Relaxed structures: Fm-3m NaCl(110) on Fm-3m ThO2(110)

1 cell of NaCl(110) on 1 of ThO2(110), with [1-10] along [1-10]; the film is strained by +0.7% and +0.7% in the plane and −0.4% along its normal. The learned potential PET-MAD placed the film on the substrate, for up to three pairs of terminations. DFT then relaxed up to 6 Å on each side of the interface, with the rest of the substrate held and the rest of the film rigid, and the same atoms of each slab alone.

The interface (10 Cl, 10 Na, 20 O and 10 Th atoms), relaxed in r2SCAN+rVV10:
50
Lattice="3.9524 0 0 0 5.5896 0 0 0 51.2" pbc="T T F"
O 0 1.472 6.662
O 0 4.104 6.665
Th 1.982 2.789 6.768
Th 0.002 5.585 8.439
O 1.979 1.411 8.563
O 1.977 4.168 8.565
O 3.951 1.395 10.538
O 3.952 4.188 10.537
Th 1.978 2.793 10.557
Th 0 0 12.508
O 1.976 1.397 12.508
O 1.976 4.192 12.508
O 0 1.397 14.484
Th 1.976 2.795 14.484
O 0 4.192 14.484
Th 0 0 16.46
O 1.976 1.397 16.46
O 1.976 4.192 16.46
O 0 1.397 18.436
Th 1.976 2.795 18.436
O 0 4.192 18.436
Th 0.001 0.004 20.389
O 1.977 1.398 20.41
O 1.977 4.194 20.409
O 0.001 1.406 22.389
Th 1.978 2.81 22.442
O 0.002 4.21 22.376
Th 0.002 0.01 24.244
O 1.978 4.274 24.274
O 1.978 1.388 24.399
Na 1.98 2.917 26.207
Cl 0.008 4.79 26.992
Cl 1.99 2.214 28.811
Na 1.989 5.061 28.971
Na 0.015 2.251 30.761
Cl 0.014 5.042 30.844
Cl 1.991 2.254 32.782
Na 1.991 5.048 32.782
Na 0.015 2.254 34.737
Cl 0.015 5.048 34.737
Cl 1.991 2.254 36.692
Na 1.991 5.048 36.692
Na 0.015 2.254 38.647
Cl 0.015 5.048 38.647
Cl 1.992 2.254 40.617
Na 1.988 5.049 40.571
Cl 0.014 5.049 42.537
Na 0.021 2.257 42.63
Na 1.987 5.052 44.336
Cl 1.996 2.254 44.532

The strained slab of Fm-3m NaCl(110) alone (10 Cl and 10 Na atoms), relaxed in r2SCAN+rVV10:
20
Lattice="3.9524 0 0 0 5.5896 0 0 0 30.72" pbc="T T F"
Cl 0.033 5.101 6.541
Na 0.029 2.308 6.736
Na 2.011 5.102 8.437
Cl 2.007 2.308 8.54
Na 0.031 2.316 10.508
Cl 0.035 5.105 10.462
Cl 2.009 2.312 12.429
Na 2.009 5.107 12.429
Na 0.032 2.312 14.384
Cl 0.032 5.107 14.384
Cl 2.009 2.312 16.339
Na 2.009 5.107 16.339
Na 0.032 2.312 18.293
Cl 0.032 5.107 18.293
Na 2.005 5.108 20.217
Cl 2.01 2.312 20.264
Cl 0.031 5.108 22.184
Na 0.038 2.315 22.277
Na 2.004 5.111 23.982
Cl 2.013 2.312 24.179
